Relaxed surfaces of Rb3Cu2O5 (Cmcm)

Miller indices refer to the conventional cell with roughly a = 5.4 Å, b = 18.2 Å, c = 8.8 Å. A slab's termination, or an adsorbate's site, needn't be the most stable one. Unless it was free, the lattice is the bulk crystal's, which may come from another functional.

A (010) slab (8 Cu, 20 O and 12 Rb atoms, net moment 4 μB), relaxed in r2SCAN+U:
40
Lattice="5.4279 0 0 0 8.798 0 0 0 34.0051" pbc="T T F"
O 0 2.2 8.202
Rb 2.714 2.2 8.789
Rb 0 4.451 10.089
Rb 0 8.746 10.089
O 1.34 2.2 11.209
O 4.088 2.2 11.209
O 1.34 6.599 11.357
O 4.088 6.599 11.357
Cu 2.714 2.2 12.409
Cu 0 2.2 12.457
Cu 0 6.599 12.599
Cu 2.714 6.599 12.55
O 1.369 2.2 13.647
O 4.059 2.2 13.647
O 1.377 6.599 13.801
O 4.051 6.599 13.801
Rb 2.714 0.129 14.941
Rb 2.714 4.27 14.941
Rb 0 6.599 16.163
O 2.714 2.2 17.048
O 2.714 6.599 16.957
Rb 0 2.2 17.842
Rb 2.714 4.528 19.064
Rb 2.714 8.669 19.064
O 1.377 2.2 20.204
O 4.051 2.2 20.204
O 1.369 6.599 20.358
O 4.059 6.599 20.358
Cu 0 2.2 21.406
Cu 2.714 2.2 21.455
Cu 0 6.599 21.549
Cu 2.714 6.599 21.596
O 1.34 2.2 22.648
O 4.088 2.2 22.648
O 1.34 6.599 22.796
O 4.088 6.599 22.796
Rb 0 0.052 23.917
Rb 0 4.347 23.917
Rb 2.714 6.599 25.216
O 0 6.599 25.803

A (010) slab (8 Cu, 20 O and 12 Rb atoms, net moment 4 μB), relaxed in r2SCAN+U with the first 18 atoms held:
40
Lattice="5.4279 0 0 0 8.798 0 0 0 32.7013" pbc="T T F"
O 1.369 6.599 12.217
O 4.059 6.599 12.217
Cu 0 2.2 13.077
Cu 2.714 2.2 13.122
Cu 0 6.599 13.41
Cu 2.714 6.599 13.455
O 1.345 2.2 14.315
O 4.083 2.2 14.315
O 1.338 6.599 14.658
O 4.09 6.599 14.658
Rb 0 0.171 15.695
Rb 0 4.228 15.695
Rb 2.714 6.599 17.006
O 0 2.2 17.797
O 0 6.599 17.79
Rb 2.714 2.2 18.582
Rb 0 4.57 19.892
Rb 0 8.627 19.892
O 2.714 2.2 8.967
O 2.714 6.599 9.066
Rb 0 2.2 9.378
Rb 0 6.599 9.697
Rb 2.714 4.422 10.812
Rb 2.714 8.775 10.812
O 1.365 2.2 11.878
O 4.063 2.2 11.878
O 1.336 2.2 20.962
O 4.092 2.2 20.962
O 1.337 6.599 21.228
O 4.091 6.599 21.228
Cu 0 2.2 22.213
Cu 2.714 2.2 22.159
Cu 2.714 6.599 22.41
Cu 0 6.599 22.48
O 1.377 2.2 23.405
O 4.051 2.2 23.405
O 1.384 6.599 23.667
O 4.044 6.599 23.667
Rb 2.714 0.055 24.63
Rb 2.714 4.344 24.63

A (001) slab (8 Cu, 20 O and 12 Rb atoms, net moment 4 μB), relaxed in r2SCAN+U:
40
Lattice="5.4279 0 0 -2.714 9.0559 0 0 0 33.1548" pbc="T T F"
Rb 0 7.212 8.171
O -1.353 5.621 9.717
O 1.353 5.621 9.717
Rb 0 0.942 9.76
Cu 0 4.397 9.889
Cu 2.714 4.421 9.877
O 1.369 3.21 10.062
O 4.059 3.21 10.062
O 0 9.016 10.206
Rb 0 6.891 12.011
Rb 2.714 2.099 12.359
O -1.339 5.903 14.341
O 1.339 5.903 14.341
Rb 2.714 8.274 14.333
O 1.369 3.464 14.432
O 4.059 3.464 14.432
Cu 0 4.654 14.392
Cu 2.714 4.699 14.393
O 0 9.027 14.403
Rb 2.714 2.074 16.441
Rb 0 6.982 16.714
O -1.345 5.592 18.723
O 1.345 5.592 18.723
O 2.714 0.029 18.752
Rb 0 0.782 18.822
O 1.375 3.153 18.814
O 4.053 3.153 18.814
Cu 0 4.357 18.762
Cu 2.714 4.402 18.763
Rb 0 6.957 20.796
Rb 2.714 2.165 21.144
O 2.714 0.04 22.949
O -1.345 5.846 23.093
O 1.345 5.846 23.093
Cu 0 4.635 23.277
Cu 2.714 4.659 23.266
O 1.361 3.435 23.438
O 4.067 3.435 23.438
Rb 2.714 8.114 23.395
Rb 2.714 1.844 24.984

A (021) slab (8 Cu, 20 O and 12 Rb atoms, net moment 4 μB), relaxed in r2SCAN+U:
40
Lattice="5.4279 0 0 -2.714 12.626 0 0 0 26.8272" pbc="T T F"
O 1.357 2.71 8.161
O 4.071 2.71 8.161
Rb 0 4.978 8.366
Rb 0 11.087 8.687
Cu 0 1.681 8.799
Cu 2.714 1.701 8.791
O 0 8.412 8.899
Rb 2.714 7.427 9.119
O 1.358 0.657 9.476
O 4.069 0.657 9.476
O 1.337 5.847 10.8
O 4.091 5.847 10.8
Rb 2.714 11.791 11.276
Cu 0 4.93 11.648
Cu 2.714 4.963 11.617
O 0 11.207 11.822
Rb 0 8.199 11.921
Rb 2.714 1.692 11.966
O 1.367 4.06 12.463
O 4.061 4.06 12.463
O -1.347 8.566 14.365
O 1.347 8.566 14.365
Rb 2.714 4.427 14.906
Rb 0 10.934 14.861
O 2.714 1.419 15.005
Cu 0 7.663 15.211
Cu 2.714 7.696 15.18
Rb 0 0.835 15.551
O -1.377 6.779 16.027
O 1.377 6.779 16.027
O -1.356 11.969 17.352
O 1.356 11.969 17.352
Rb 0 5.199 17.708
O 2.714 4.214 17.928
Cu 0 10.925 18.036
Cu 2.714 10.945 18.028
Rb 2.714 1.539 18.14
Rb 2.714 7.648 18.461
O -1.357 9.916 18.666
O 1.357 9.916 18.666

A (041) slab (12 Cu, 30 O and 18 Rb atoms, net moment 6 μB), relaxed in r2SCAN+U with the first 28 atoms held:
60
Lattice="5.4279 0 0 -2.714 19.7897 0 0 0 29.9852" pbc="T T F"
Rb 2.714 5.739 12.674
Rb 0 3.032 12.754
O -1.345 15.515 12.906
O 1.345 15.515 12.906
O 1.345 0.596 13.054
O 4.083 0.596 13.054
Rb 0 13.079 13.205
Rb 2.714 10.372 13.286
O 0 10.013 13.983
Cu 2.714 0.051 14.114
Cu 0 0.03 14.154
O 1.338 4.665 14.761
O 4.09 4.665 14.761
Rb 0 7.247 14.923
Rb 0 16.687 15.062
O -1.338 19.269 15.224
O 1.338 19.269 15.224
Cu 2.714 4.114 15.831
Cu 0 4.094 15.871
O 0 13.921 16.002
Rb 2.714 13.562 16.7
Rb 0 10.855 16.78
O 1.369 3.548 16.932
O 4.059 3.548 16.932
O 1.345 8.419 17.08
O 4.083 8.419 17.08
Rb 2.714 1.112 17.231
Rb 2.714 18.195 17.312
O 2.714 18.151 8.154
Rb 0 17.587 8.506
Rb 2.714 15.074 8.667
O -1.361 12.833 9.262
O 1.361 12.833 9.262
Cu 0 12.076 10.172
Cu 2.714 12.058 10.195
O -1.375 16.619 10.733
O 1.375 16.619 10.733
Rb 2.714 19.09 10.834
Rb 0 8.964 11.015
O -1.345 11.29 11.15
O 1.345 11.29 11.15
Cu 2.714 16.04 11.836
Cu 0 16.069 11.798
O 0 6.36 12.017
O 0 17.573 17.968
Cu 2.714 7.894 18.149
Cu 0 7.865 18.187
O -1.345 12.644 18.836
O 1.345 12.644 18.836
Rb 0 14.969 18.97
Rb 2.714 4.844 19.151
O 1.375 7.314 19.252
O 4.053 7.314 19.252
Cu 0 11.857 19.814
Cu 2.714 11.875 19.791
O -1.361 11.101 20.723
O 1.361 11.101 20.723
Rb 2.714 8.86 21.318
Rb 0 6.347 21.479
O 2.714 5.783 21.831
